Relaxed point defects in BaSb2O6 (P-31m)

Each is one defect in a periodic cell, named by the atoms that it adds and removes. Nearby atoms may have rearranged, and its site needn't be the most stable one. Unless it was free, the lattice is the bulk crystal's, which may come from another functional.

Ba in place of one O atom (Ba9O47Sb16, charge +4), loosely relaxed in r2SCAN:
72
Lattice="-5.3231 -9.2199 0 -10.6462 0 0 0 0 -11.6145" pbc="T T T"
O -6.21 -7.296 -9.905
O -8.881 -6.464 -9.887
O -3.561 -2.759 -9.886
O -11.535 -1.927 -9.904
O -3.016 -0.002 -9.902
O -14.229 -6.451 -9.786
O -11.187 -4.749 -9.775
O -5.87 -4.47 -9.776
O -8.91 -2.761 -9.787
O -11.6 -7.49 -9.64
O -6.28 -1.73 -9.641
Ba -10.017 0 -9.451
Sb -7.817 -7.686 -8.751
Sb -2.495 -1.538 -8.75
Sb -10.392 -6.212 -8.68
Sb -5.27 -5.992 -8.695
Sb -10.593 -3.227 -8.692
Sb -5.072 -3.008 -8.68
Sb -13.103 -7.294 -8.427
Sb -7.783 -1.923 -8.426
O -13.061 -9.218 -7.971
O -1.581 -0.002 -7.821
O -9.738 -4.657 -7.661
O -4.426 -4.563 -7.656
O -9.418 -7.559 -7.6
O -6.866 -6.347 -7.612
O -12.192 -2.879 -7.611
O -4.095 -1.664 -7.6
O -14.856 -7.31 -7.51
O -9.536 -1.908 -7.507
O -11.93 -6.322 -7.306
O -6.609 -2.892 -7.304
Ba -5.444 -0.003 -5.734
Ba -5.332 -9.213 -5.589
Ba -8.014 -4.623 -5.635
Ba -2.701 -4.602 -5.633
O -8.735 -9.214 -4.12
O -8.544 -0.005 -4.056
O -6.486 -7.525 -3.979
O -11.745 -7.349 -4.047
O -3.808 -6.476 -4.03
O -9.148 -6.314 -4.037
O -6.015 -4.718 -3.995
O -11.354 -4.499 -3.987
O -3.817 -2.895 -4.04
O -9.13 -2.758 -4.024
O -6.422 -1.875 -4.049
O -1.156 -1.682 -3.974
Sb -8.198 -7.653 -2.968
Sb -2.873 -1.554 -2.969
Sb -13.338 -7.693 -2.901
Sb -5.404 -6.237 -2.873
Sb -10.778 -6.043 -2.887
Sb -5.446 -3.177 -2.89
Sb -10.731 -2.981 -2.871
Sb -8.012 -1.537 -2.9
O -7.966 -9.214 -1.762
O -14.991 -7.532 -1.783
O -9.761 -7.315 -1.784
O -12.409 -6.338 -1.793
O -7.079 -2.893 -1.795
O -4.44 -1.896 -1.789
O -9.66 -1.697 -1.776
O -7.35 -0.004 -1.798
O -7.025 -6.571 -1.733
O -4.83 -4.699 -1.744
O -10.177 -4.52 -1.735
O -1.701 -2.632 -1.727
Ba -0.569 -0.007 -0.66
Ba -10.515 -9.217 -0.085
Ba -7.99 -4.671 -0.103
Ba -2.653 -4.544 -0.103

Ba in place of one O atom (Ba9O47Sb16, charge +3, atomic moments summing to 0.7 μB), loosely relaxed in r2SCAN:
72
Lattice="-5.3231 -9.2199 0 -10.6462 0 0 0 0 -11.6145" pbc="T T T"
O -8.343 -9.158 -9.887
O -6.182 -7.291 -9.899
O -3.672 -2.665 -9.913
O -11.627 -1.94 -9.882
O -11.388 -7.486 -9.824
O -8.785 -6.331 -9.818
O -14.2 -6.211 -9.849
O -11.153 -4.718 -9.81
O -5.905 -4.46 -9.77
O -8.981 -2.734 -9.693
O -6.397 -1.729 -9.582
Ba -10.09 -0.037 -9.325
Sb -7.784 -7.63 -8.73
Sb -13.071 -7.476 -8.741
Sb -10.391 -6.204 -8.708
Sb -5.19 -5.965 -8.715
Sb -5.152 -2.99 -8.669
Sb -2.582 -1.506 -8.731
Sb -10.68 -3.228 -8.64
Sb -7.863 -1.924 -8.291
O -1.646 0 -7.768
O -7.699 -0.107 -7.656
O -9.385 -7.505 -7.582
O -14.822 -7.294 -7.608
O -6.787 -6.343 -7.593
O -9.873 -4.665 -7.579
O -4.448 -4.498 -7.637
O -1.676 -2.901 -7.618
O -4.196 -1.607 -7.605
O -12.002 -6.451 -7.509
O -9.664 -1.939 -7.413
O -6.675 -2.993 -7.281
Ba -10.799 -9.136 -5.766
Ba -13.308 -4.783 -5.711
Ba -8.01 -4.748 -5.663
Ba -5.26 -9.062 -5.607
O -3.726 -2.954 -4.07
O -3.414 -0.003 -4.124
O -6.535 -7.489 -3.984
O -11.796 -7.309 -4.046
O -3.863 -6.536 -4.041
O -9.188 -6.345 -4.021
O -6.014 -4.716 -3.996
O -11.345 -4.497 -3.996
O -9.036 -2.809 -4.022
O -6.341 -1.848 -4.045
O -1.066 -1.644 -4.009
O -8.515 -0.028 -4.044
Sb -2.803 -1.563 -3.029
Sb -13.364 -7.701 -2.88
Sb -8.223 -7.666 -2.944
Sb -5.435 -6.24 -2.856
Sb -10.802 -6.044 -2.866
Sb -5.372 -3.187 -2.925
Sb -10.67 -2.983 -2.914
Sb -7.946 -1.551 -2.906
O -12.656 -9.218 -1.789
O -4.386 -7.567 -1.785
O -9.81 -7.367 -1.782
O -12.453 -6.313 -1.793
O -4.793 -4.715 -1.762
O -6.985 -2.874 -1.791
O -1.626 -2.611 -1.769
O -4.345 -1.929 -1.823
O -9.597 -1.726 -1.787
O -2.574 -0.01 -1.786
O -7.064 -6.541 -1.725
O -10.157 -4.528 -1.745
Ba -0.526 -0.079 -0.607
Ba -7.988 -4.59 -0.064
Ba -2.628 -4.454 -0.089
Ba -5.177 -0.105 -0.069

Ba in place of one O atom (Ba9O47Sb16, charge +1, atomic moments summing to 0.8 μB), loosely relaxed in r2SCAN:
72
Lattice="-5.3231 -9.2199 0 -10.6462 0 0 0 0 -11.6145" pbc="T T T"
Ba -13.268 -4.574 -11.588
Ba -7.967 -4.641 -11.587
O -6.36 -7.22 -9.908
O -11.684 -2.006 -9.912
O -3.056 -0.005 -9.859
O -11.493 -7.527 -9.791
O -8.947 -6.399 -9.818
O -3.667 -6.266 -9.76
O -11.226 -4.727 -9.788
O -5.931 -4.486 -9.775
O -8.99 -2.922 -9.767
O -3.626 -2.833 -9.814
O -6.155 -1.674 -9.775
Ba -10.349 -0.004 -9.359
Sb -7.916 -7.648 -8.702
Sb -10.554 -6.225 -8.683
Sb -5.286 -5.989 -8.667
Sb -10.597 -3.229 -8.666
Sb -5.232 -2.995 -8.677
Sb -2.589 -1.583 -8.702
Sb -13.169 -7.689 -8.638
Sb -7.836 -1.51 -8.627
O -1.775 -0.004 -7.697
O -9.522 -7.542 -7.577
O -6.946 -6.322 -7.591
O -12.261 -2.909 -7.593
O -4.188 -1.69 -7.568
O -4.368 -7.347 -7.537
O -12.165 -6.436 -7.527
O -9.977 -4.721 -7.528
O -4.675 -4.501 -7.518
O -6.838 -2.766 -7.514
O -9.688 -1.869 -7.53
O -12.834 -9.207 -7.246
Ba -13.295 -4.721 -5.805
Ba -7.959 -4.501 -5.804
Ba -5.389 -0.007 -5.788
Ba -15.786 -9.211 -5.68
O -8.654 -9.214 -4.115
O -9.047 -6.289 -4.061
O -3.717 -2.919 -4.065
O -6.379 -7.569 -3.963
O -11.684 -7.351 -4.049
O -14.381 -6.484 -4.031
O -5.977 -4.72 -4.018
O -11.317 -4.499 -4.014
O -9.057 -2.754 -4.024
O -6.361 -1.878 -4.049
O -1.049 -1.64 -3.961
O -8.523 -0.009 -3.974
Sb -8.114 -7.651 -2.985
Sb -2.789 -1.555 -2.988
Sb -13.261 -7.684 -2.881
Sb -5.34 -6.228 -2.893
Sb -10.696 -6.04 -2.922
Sb -5.362 -3.183 -2.922
Sb -10.668 -2.993 -2.893
Sb -7.935 -1.55 -2.878
O -7.85 -9.214 -1.77
O -14.909 -7.489 -1.765
O -9.696 -7.336 -1.829
O -6.962 -6.539 -1.753
O -12.324 -6.317 -1.801
O -4.731 -4.693 -1.788
O -10.081 -4.53 -1.779
O -6.991 -2.916 -1.8
O -4.373 -1.876 -1.834
O -9.578 -1.748 -1.758
O -7.276 -0.005 -1.779
O -1.638 -2.662 -1.75
Ba -0.425 -0.013 -0.695
Ba -10.456 -9.216 -0.033

Sb in place of one O atom (Ba8O47Sb17, charge +1), loosely relaxed in r2SCAN:
72
Lattice="-5.3231 -9.2199 0 -10.6462 0 0 0 0 -11.6145" pbc="T T T"
Ba -2.7 -4.507 -11.602
Sb -13.232 -8.42 -10.783
O -11.459 -7.669 -10.143
O -8.879 -6.568 -9.943
O -11.173 -4.812 -9.944
O -8.938 -2.935 -9.869
O -11.616 -2 -9.913
O -2.849 -0.06 -9.942
O -3.703 -2.743 -9.83
O -6.262 -1.562 -9.81
O -6.108 -7.362 -9.669
O -6.056 -4.404 -9.712
O -3.67 -5.82 -9.341
Sb -10.532 -6.341 -8.861
Sb -10.572 -3.266 -8.784
Sb -8.056 -1.449 -8.792
Sb -7.834 -7.754 -8.707
Sb -5.33 -2.856 -8.66
Sb -2.514 -1.612 -8.695
Sb -5.449 -5.85 -8.518
Sb -13.602 -7.456 -8.309
O -9.601 -7.713 -7.778
O -9.917 -4.811 -7.721
O -12.234 -3.026 -7.659
O -9.69 -1.889 -7.667
O -12.083 -6.501 -7.607
O -7.117 -6.31 -7.556
O -6.961 -2.525 -7.558
O -4.165 -1.643 -7.585
O -1.848 -0.062 -7.614
O -13.147 -9.147 -7.358
O -4.98 -4.322 -7.35
O -4.457 -7.04 -7.171
Ba -2.712 -4.687 -5.811
Ba -7.968 -4.422 -5.832
Ba -10.5 -0.114 -5.77
Ba -5.504 -0.039 -5.844
O -9.028 -6.328 -4.06
O -3.73 -2.948 -4.086
O -3.391 -0.043 -4.092
O -6.369 -7.595 -4.013
O -11.681 -7.395 -4.031
O -14.354 -6.468 -3.988
O -5.986 -4.765 -4.018
O -11.312 -4.552 -4.007
O -9.058 -2.77 -4.012
O -6.374 -1.901 -4.042
O -1.069 -1.758 -4.039
O -8.493 -0.025 -3.987
Sb -8.073 -7.708 -3
Sb -2.751 -1.598 -3.012
Sb -13.269 -7.705 -2.866
Sb -5.348 -6.292 -2.885
Sb -10.672 -6.09 -2.917
Sb -5.368 -3.223 -2.941
Sb -10.668 -3.025 -2.885
Sb -7.955 -1.562 -2.855
O -14.94 -7.581 -1.754
O -9.66 -7.405 -1.832
O -6.977 -6.554 -1.771
O -12.307 -6.36 -1.765
O -4.763 -4.734 -1.779
O -10.055 -4.567 -1.784
O -6.984 -2.924 -1.793
O -1.651 -2.748 -1.774
O -4.317 -1.965 -1.84
O -9.626 -1.72 -1.76
O -2.327 -0.054 -1.805
O -7.231 -0.025 -1.759
Ba -4.752 -0.157 -0.096
Ba -0.454 -0.091 -0.106
Ba -7.97 -4.684 -0.039

Sb in place of one O atom (Ba8O47Sb17, charge +3), loosely relaxed in r2SCAN:
72
Lattice="-5.3231 -9.2199 0 -10.6462 0 0 0 0 -11.6145" pbc="T T T"
Ba -5.01 -0.358 -11.609
Sb -13.227 -7.512 -11.422
O -11.521 -7.349 -10.37
O -14.216 -6.234 -10.083
O -8.361 -9.155 -9.915
O -6.185 -7.391 -9.912
O -8.907 -6.311 -9.915
O -11.316 -4.635 -9.886
O -5.885 -4.44 -9.866
O -3.828 -2.504 -9.87
O -11.706 -1.852 -9.77
O -9.061 -2.777 -9.658
O -6.51 -1.626 -9.482
Sb -10.618 -6.229 -8.918
Sb -7.863 -7.595 -8.798
Sb -5.237 -6.024 -8.848
Sb -10.774 -3.187 -8.635
Sb -5.281 -2.994 -8.621
Sb -2.655 -1.432 -8.632
Sb -13.412 -8.014 -8.495
Sb -8.037 -1.872 -8.249
O -9.596 -7.537 -7.805
O -12.172 -6.723 -7.753
O -6.884 -6.258 -7.722
O -4.477 -4.563 -7.741
O -7.289 -9.12 -7.603
O -4.313 -7.272 -7.591
O -10.177 -4.773 -7.608
O -1.771 -2.87 -7.57
O -4.299 -1.664 -7.521
O -6.853 -3.086 -7.358
O -9.756 -2.033 -7.331
O -7.718 -0.259 -7.16
Ba -13.232 -4.781 -5.812
Ba -5.34 -9.151 -5.748
Ba -10.628 -9.086 -5.749
Ba -8.094 -4.846 -5.733
O -3.611 -2.93 -4.075
O -6.48 -7.47 -3.98
O -3.828 -6.5 -4.034
O -5.989 -4.663 -4.017
O -11.586 -1.781 -4.032
O -6.253 -1.772 -4.003
O -8.579 -0.11 -4.024
O -3.302 -0.034 -4.033
O -11.793 -7.324 -3.909
O -9.169 -6.445 -3.935
O -11.343 -4.614 -3.858
O -8.918 -2.945 -3.946
Sb -13.435 -7.763 -2.954
Sb -5.26 -3.155 -2.962
Sb -2.619 -1.577 -2.996
Sb -5.438 -6.197 -2.867
Sb -10.571 -3.068 -2.863
Sb -7.887 -1.597 -2.88
Sb -8.107 -7.712 -2.847
Sb -10.727 -6.137 -2.733
O -12.647 -9.191 -1.785
O -4.384 -7.556 -1.76
O -4.702 -4.703 -1.805
O -4.153 -1.988 -1.79
O -2.223 -0.035 -1.755
O -9.755 -7.512 -1.701
O -7.061 -6.418 -1.734
O -6.819 -2.816 -1.743
O -12.141 -2.653 -1.732
O -9.5 -1.811 -1.731
O -10.105 -4.619 -1.648
O -12.507 -6.459 -1.53
Ba -0.323 -0.214 -0.078
Ba -7.976 -4.496 -0.009
Ba -2.768 -4.046 -0.021

Sb in place of one O atom (Ba8O47Sb17, charge +5), loosely relaxed in r2SCAN:
72
Lattice="-5.3231 -9.2199 0 -10.6462 0 0 0 0 -11.6145" pbc="T T T"
Ba -8.002 -4.688 -11.59
Ba -2.64 -4.543 -11.589
Ba -10.277 -9.206 -11.522
Ba -0.942 -0.046 -11.48
O -14.386 -6.505 -9.908
O -8.971 -6.526 -9.852
O -9.047 -2.714 -9.887
O -11.731 -7.453 -9.823
O -11.218 -4.646 -9.824
O -5.922 -4.576 -9.834
O -3.623 -2.736 -9.835
O -6.379 -1.759 -9.803
O -3.072 -0.024 -9.755
O -6.329 -7.44 -9.724
O -11.634 -1.811 -9.696
Sb -10.552 -6.175 -8.74
Sb -5.349 -6.099 -8.687
Sb -10.642 -3.141 -8.656
Sb -5.221 -3.065 -8.743
Sb -7.938 -7.693 -8.569
Sb -13.277 -7.427 -8.606
Sb -7.934 -1.792 -8.594
Sb -2.6 -1.56 -8.553
O -12.956 -9.217 -7.941
O -9.878 -4.66 -7.66
O -4.577 -4.598 -7.672
O -9.625 -7.489 -7.572
O -4.253 -7.325 -7.523
O -12.152 -6.332 -7.513
O -6.941 -6.337 -7.518
O -12.232 -2.894 -7.488
O -6.805 -2.882 -7.499
O -9.544 -1.924 -7.488
O -4.275 -1.783 -7.549
O -2.03 -0.008 -7.447
Ba -5.377 -0.024 -5.859
Ba -15.921 -9.218 -5.783
Ba -8.007 -4.572 -5.761
Ba -2.719 -4.621 -5.774
O -13.652 -9.215 -4.069
O -11.566 -7.275 -4.128
O -6.291 -1.952 -4.101
O -8.757 -9.196 -4.02
O -3.824 -6.506 -3.986
O -11.322 -4.484 -3.989
O -3.687 -2.948 -3.959
O -6.392 -7.613 -3.892
O -8.97 -6.241 -3.949
O -5.999 -4.753 -3.947
O -9.167 -2.677 -3.941
O -1.115 -1.619 -3.931
Sb -13.158 -7.59 -3.083
Sb -7.856 -1.601 -3.021
Sb -8.119 -7.671 -2.896
Sb -10.628 -5.978 -2.884
Sb -5.328 -3.24 -2.864
Sb -10.791 -2.965 -2.881
Sb -2.833 -1.519 -2.911
Sb -5.412 -6.268 -2.838
O -12.322 -6.306 -1.862
O -12.425 -9.181 -1.801
O -7.011 -2.902 -1.822
O -7.862 -9.215 -1.687
O -14.684 -7.745 -1.677
O -9.687 -7.259 -1.727
O -4.727 -4.792 -1.727
O -10.089 -4.406 -1.738
O -4.394 -1.923 -1.738
O -6.923 -6.614 -1.628
O -1.626 -2.59 -1.648
O -9.34 -1.369 -1.614
Sb -13.879 -9.143 -0.485

Sb in place of one O atom (Ba8O47Sb17, charge +7), loosely relaxed in r2SCAN:
72
Lattice="-5.3231 -9.2199 0 -10.6462 0 0 0 0 -11.6145" pbc="T T T"
Ba -7.934 -4.587 -11.586
O -11.959 -7.671 -10.472
O -14.463 -7.435 -10.543
O -11.217 -4.516 -9.864
O -9.113 -2.665 -9.91
O -9.017 -6.424 -9.835
O -5.811 -4.727 -9.813
O -6.371 -1.98 -9.793
O -6.464 -7.515 -9.665
O -3.687 -2.808 -9.71
O -1.155 -1.73 -9.735
O -3.331 -0.057 -9.677
Sb -13.301 -7.652 -8.913
Sb -10.508 -5.925 -8.716
Sb -10.702 -2.952 -8.687
Sb -8.131 -7.748 -8.592
Sb -5.257 -3.192 -8.619
Sb -7.923 -1.855 -8.614
Sb -5.603 -6.178 -8.538
Sb -2.725 -1.541 -8.502
O -12.338 -6.277 -8.051
O -7.399 -0.036 -8.105
O -14.904 -7.451 -7.878
O -9.843 -7.401 -7.617
O -9.989 -4.463 -7.58
O -9.57 -1.71 -7.582
O -4.708 -4.764 -7.517
O -6.915 -3.023 -7.485
O -12.23 -2.767 -7.453
O -7.597 -9.206 -7.363
O -7.139 -6.448 -7.416
O -4.333 -1.933 -7.418
Ba -0.115 -0.015 -5.756
Ba -13.251 -4.535 -5.748
Ba -5.217 -0.063 -5.734
Ba -8.057 -4.63 -5.648
O -3.852 -6.437 -4.083
O -8.591 -9.216 -3.977
O -11.629 -7.268 -3.999
O -3.663 -2.848 -4.02
O -11.625 -1.769 -3.991
O -8.44 -0.112 -4.032
O -8.978 -6.353 -3.888
O -6.008 -4.621 -3.92
O -8.941 -2.872 -3.901
O -6.23 -1.715 -3.857
O -6.348 -7.564 -3.837
O -11.297 -4.549 -3.842
Sb -13.321 -7.668 -3.233
Sb -2.632 -1.547 -2.925
Sb -8.057 -7.706 -2.784
Sb -5.43 -6.158 -2.838
Sb -10.572 -6.034 -2.788
Sb -5.248 -3.145 -2.847
Sb -10.579 -2.986 -2.802
Sb -7.891 -1.626 -2.822
O -14.727 -7.556 -1.706
O -9.744 -7.419 -1.685
O -4.648 -4.742 -1.749
O -4.098 -2.077 -1.667
O -9.498 -1.646 -1.716
O -12.594 -8.985 -1.623
O -6.945 -6.497 -1.619
O -12.452 -6.327 -1.647
O -10.058 -4.53 -1.628
O -6.824 -2.778 -1.637
O -12.106 -2.566 -1.649
O -2.343 -0.028 -1.636
Sb -13.19 -7.6 -0.388
Ba -2.643 -4.071 -0.035
Ba -4.919 -0.361 -0.008
Ba -0.42 -0.127 -0.002

Sb in place of one O atom (Ba8O47Sb17, charge -1), loosely relaxed in r2SCAN:
72
Lattice="-5.3231 -9.2199 0 -10.6462 0 0 0 0 -11.6145" pbc="T T T"
Ba -13.228 -4.569 -11.574
Ba -7.919 -4.646 -11.576
Sb -13.804 -9.205 -10.878
O -11.469 -7.412 -9.801
O -6.161 -1.807 -9.813
O -3.051 -0.002 -9.814
O -6.233 -7.377 -9.741
O -8.865 -6.377 -9.731
O -11.224 -4.662 -9.719
O -5.912 -4.563 -9.722
O -3.554 -2.842 -9.737
O -11.568 -1.856 -9.746
O -3.561 -6.023 -9.624
O -8.893 -3.181 -9.63
Sb -13.257 -7.624 -8.757
Sb -7.944 -1.583 -8.762
Sb -7.858 -7.673 -8.614
Sb -10.537 -6.197 -8.627
Sb -5.246 -6.054 -8.605
Sb -10.572 -3.165 -8.601
Sb -5.229 -3.022 -8.636
Sb -2.542 -1.555 -8.615
O -12.808 -9.216 -7.581
O -9.507 -7.524 -7.529
O -14.863 -7.325 -7.508
O -12.169 -6.506 -7.519
O -6.883 -6.367 -7.482
O -12.214 -2.865 -7.484
O -6.858 -2.705 -7.526
O -9.552 -1.879 -7.515
O -4.193 -1.698 -7.536
O -1.898 -0.006 -7.55
O -10.043 -4.701 -7.426
O -4.737 -4.513 -7.428
Ba -15.833 -9.21 -5.853
Ba -5.529 -0.002 -5.866
Ba -13.26 -4.764 -5.836
Ba -7.919 -4.457 -5.834
O -8.748 -9.214 -4.174
O -6.43 -7.509 -4.054
O -11.74 -7.291 -4.104
O -9.082 -6.257 -4.07
O -3.756 -2.95 -4.072
O -6.418 -1.933 -4.107
O -1.105 -1.7 -4.055
O -8.545 -0.002 -4.094
O -3.772 -6.436 -4.033
O -6.021 -4.728 -3.987
O -11.359 -4.49 -3.986
O -9.096 -2.792 -4.032
Sb -2.808 -1.546 -3.051
Sb -8.132 -7.66 -3.049
Sb -13.319 -7.688 -2.938
Sb -5.386 -6.257 -2.879
Sb -10.727 -6.036 -2.924
Sb -5.397 -3.18 -2.923
Sb -10.713 -2.96 -2.884
Sb -7.996 -1.537 -2.94
O -7.18 -0.003 -1.975
O -7.731 -9.214 -1.903
O -9.721 -7.371 -1.869
O -4.398 -1.838 -1.872
O -14.986 -7.577 -1.816
O -7.034 -6.523 -1.785
O -12.362 -6.347 -1.813
O -4.787 -4.695 -1.758
O -10.125 -4.52 -1.756
O -7.036 -2.877 -1.815
O -1.711 -2.683 -1.784
O -9.661 -1.647 -1.819
Ba -10.466 -9.217 0.001
Ba -0.824 -0.015 -0.028

Sb in place of one O atom (Ba8O47Sb17, charge +2, atomic moments summing to 0.8 μB), loosely relaxed in r2SCAN:
72
Lattice="-5.3231 -9.2199 0 -10.6462 0 0 0 0 -11.6145" pbc="T T T"
Sb -13.261 -7.505 -11.241
O -11.485 -7.365 -10.335
O -3.614 -6.115 -10.143
O -8.31 -9.177 -9.933
O -6.148 -7.411 -9.886
O -8.899 -6.35 -9.908
O -5.907 -4.446 -9.898
O -3.805 -2.534 -9.888
O -11.372 -4.701 -9.829
O -11.696 -1.9 -9.768
O -9.108 -2.993 -9.69
O -6.459 -1.631 -9.667
Sb -10.599 -6.261 -8.879
Sb -5.244 -5.986 -8.851
Sb -7.842 -7.626 -8.791
Sb -5.337 -2.945 -8.686
Sb -10.771 -3.241 -8.614
Sb -2.646 -1.47 -8.643
Sb -8.137 -1.731 -8.462
Sb -13.391 -8.007 -8.355
O -9.579 -7.598 -7.807
O -12.126 -6.702 -7.654
O -6.898 -6.252 -7.732
O -4.554 -4.501 -7.737
O -7.262 -9.155 -7.61
O -10.161 -4.822 -7.576
O -1.793 -2.914 -7.569
O -4.317 -1.637 -7.57
O -4.313 -7.182 -7.547
O -6.938 -2.942 -7.494
O -9.773 -2.093 -7.338
O -7.75 -0.175 -7.014
Ba -15.916 -9.202 -5.77
Ba -10.656 -9.114 -5.766
Ba -13.28 -4.791 -5.824
Ba -8.065 -4.715 -5.798
O -3.616 -2.908 -4.092
O -3.307 -0.012 -4.054
O -6.444 -7.483 -3.992
O -3.778 -6.508 -3.988
O -5.953 -4.677 -4.036
O -11.591 -1.776 -4.044
O -6.272 -1.794 -4.009
O -8.589 -0.1 -3.962
O -11.778 -7.355 -3.871
O -9.15 -6.391 -3.946
O -11.368 -4.612 -3.852
O -8.933 -2.934 -3.941
Sb -5.259 -3.16 -2.968
Sb -2.626 -1.552 -3.014
Sb -13.409 -7.772 -2.868
Sb -8.09 -7.685 -2.884
Sb -5.407 -6.209 -2.868
Sb -10.586 -3.063 -2.865
Sb -7.889 -1.603 -2.858
Sb -10.726 -6.134 -2.734
O -7.044 -6.406 -1.758
O -4.68 -4.698 -1.817
O -6.825 -2.854 -1.756
O -4.162 -1.969 -1.811
O -2.216 -0.012 -1.783
O -4.393 -7.562 -1.724
O -9.719 -7.489 -1.716
O -12.15 -2.622 -1.744
O -9.508 -1.828 -1.716
O -7.305 -0.016 -1.747
O -10.132 -4.609 -1.641
O -12.485 -6.496 -1.483
Ba -0.342 -0.236 -0.063
Ba -7.984 -4.518 -0.003
Ba -2.727 -4.049 -0.035
Ba -4.992 -0.32 -0.005

Sb in place of one O atom (Ba8O47Sb17, charge +4, atomic moments summing to 0.7 μB), loosely relaxed in r2SCAN:
72
Lattice="-5.3231 -9.2199 0 -10.6462 0 0 0 0 -11.6145" pbc="T T T"
Ba -7.989 -4.543 -11.593
Ba -2.688 -4.147 -11.607
Ba -4.957 -0.308 -11.582
O -11.738 -7.471 -10.071
O -14.268 -6.442 -10.043
O -8.395 -9.218 -9.863
O -6.27 -7.44 -9.881
O -8.978 -6.421 -9.931
O -11.272 -4.633 -9.864
O -5.878 -4.528 -9.893
O -3.768 -2.612 -9.858
O -9.068 -2.724 -9.781
O -11.72 -1.873 -9.77
O -6.442 -1.719 -9.677
Sb -7.922 -7.654 -8.751
Sb -10.596 -6.181 -8.833
Sb -5.312 -6.091 -8.815
Sb -10.704 -3.14 -8.651
Sb -5.283 -3.053 -8.678
Sb -13.316 -7.741 -8.644
Sb -2.655 -1.5 -8.607
Sb -7.988 -1.767 -8.453
O -9.629 -7.512 -7.724
O -12.208 -6.492 -7.685
O -6.935 -6.311 -7.682
O -4.546 -4.62 -7.725
O -7.362 -9.167 -7.552
O -4.307 -7.35 -7.643
O -10.031 -4.693 -7.632
O -6.886 -3 -7.466
O -1.676 -2.861 -7.531
O -4.304 -1.755 -7.529
O -7.501 -0.108 -7.512
O -9.664 -1.898 -7.441
Ba -10.601 -9.182 -5.768
Ba -5.376 -9.174 -5.773
Ba -13.286 -4.672 -5.789
Ba -8.036 -4.742 -5.746
O -8.537 -0.107 -4.063
O -3.822 -6.472 -4.008
O -5.988 -4.673 -3.96
O -3.663 -2.891 -4.043
O -11.638 -1.769 -4.01
O -6.289 -1.789 -3.977
O -3.3 0 -4.013
O -6.403 -7.518 -3.893
O -11.715 -7.306 -3.945
O -9.075 -6.366 -3.903
O -8.97 -2.929 -3.934
O -11.372 -4.597 -3.834
Sb -13.372 -7.747 -3.058
Sb -2.664 -1.557 -2.961
Sb -5.289 -3.15 -2.906
Sb -7.922 -1.612 -2.874
Sb -8.082 -7.698 -2.826
Sb -5.416 -6.188 -2.813
Sb -10.666 -6.097 -2.758
Sb -10.617 -3.034 -2.839
O -12.652 -9.149 -1.785
O -4.687 -4.701 -1.758
O -4.196 -1.974 -1.752
O -14.897 -7.56 -1.688
O -9.742 -7.466 -1.698
O -7.009 -6.457 -1.667
O -6.872 -2.822 -1.718
O -1.532 -2.628 -1.695
O -9.541 -1.739 -1.741
O -2.295 -0.028 -1.706
O -10.132 -4.58 -1.626
O -12.486 -6.515 -1.526
Sb -13.336 -7.723 -0.088
Ba -0.433 -0.244 -0.036

Sb in place of one O atom (Ba8O47Sb17, charge +6, atomic moments summing to 0.8 μB), loosely relaxed in r2SCAN:
72
Lattice="-5.3231 -9.2199 0 -10.6462 0 0 0 0 -11.6145" pbc="T T T"
Ba -7.996 -4.571 -11.612
Ba -4.945 -0.304 -11.592
O -11.899 -7.57 -10.163
O -14.328 -6.694 -10.197
O -8.991 -6.485 -9.934
O -11.249 -4.622 -9.856
O -5.899 -4.6 -9.882
O -9.079 -2.696 -9.861
O -6.35 -7.505 -9.841
O -3.71 -2.715 -9.808
O -1.077 -1.837 -9.755
O -3.15 -0.065 -9.798
O -6.391 -1.841 -9.741
Sb -10.504 -6.08 -8.787
Sb -5.45 -6.148 -8.777
Sb -7.99 -7.738 -8.704
Sb -13.279 -7.536 -8.687
Sb -10.677 -3.079 -8.667
Sb -5.247 -3.129 -8.676
Sb -2.655 -1.55 -8.563
Sb -7.937 -1.838 -8.545
O -7.518 -0.021 -7.947
O -4.306 -7.436 -7.761
O -9.706 -7.506 -7.702
O -12.188 -6.332 -7.73
O -4.549 -4.738 -7.735
O -9.911 -4.606 -7.66
O -7.012 -6.382 -7.622
O -7.442 -9.206 -7.478
O -6.849 -2.989 -7.46
O -12.246 -2.851 -7.493
O -4.279 -1.881 -7.476
O -9.579 -1.85 -7.497
Ba -5.261 -0.044 -5.762
Ba -0.079 0.001 -5.759
Ba -8.02 -4.698 -5.702
Ba -2.667 -4.555 -5.737
O -8.622 -9.201 -4.003
O -3.832 -6.44 -3.988
O -3.705 -2.842 -4.029
O -11.67 -1.781 -4.021
O -8.509 -0.092 -4.017
O -6.373 -7.528 -3.858
O -11.681 -7.305 -3.938
O -9.031 -6.345 -3.894
O -6 -4.637 -3.93
O -8.982 -2.897 -3.929
O -6.29 -1.742 -3.907
O -11.365 -4.587 -3.84
Sb -13.35 -7.703 -3.096
Sb -5.294 -3.131 -2.858
Sb -2.675 -1.538 -2.947
Sb -8.074 -7.693 -2.809
Sb -5.435 -6.157 -2.805
Sb -10.624 -6.067 -2.775
Sb -10.63 -3.013 -2.84
Sb -7.938 -1.621 -2.845
O -12.661 -9.064 -1.67
O -9.742 -7.43 -1.688
O -4.693 -4.702 -1.73
O -6.879 -2.792 -1.671
O -1.52 -2.589 -1.684
O -4.171 -2.002 -1.7
O -9.552 -1.702 -1.738
O -2.329 -0.02 -1.676
O -14.829 -7.545 -1.631
O -6.989 -6.474 -1.635
O -10.134 -4.549 -1.63
O -12.482 -6.461 -1.519
Sb -13.306 -7.681 -0.196
Ba -2.658 -4.125 -0.032
Ba -0.437 -0.231 -0.041
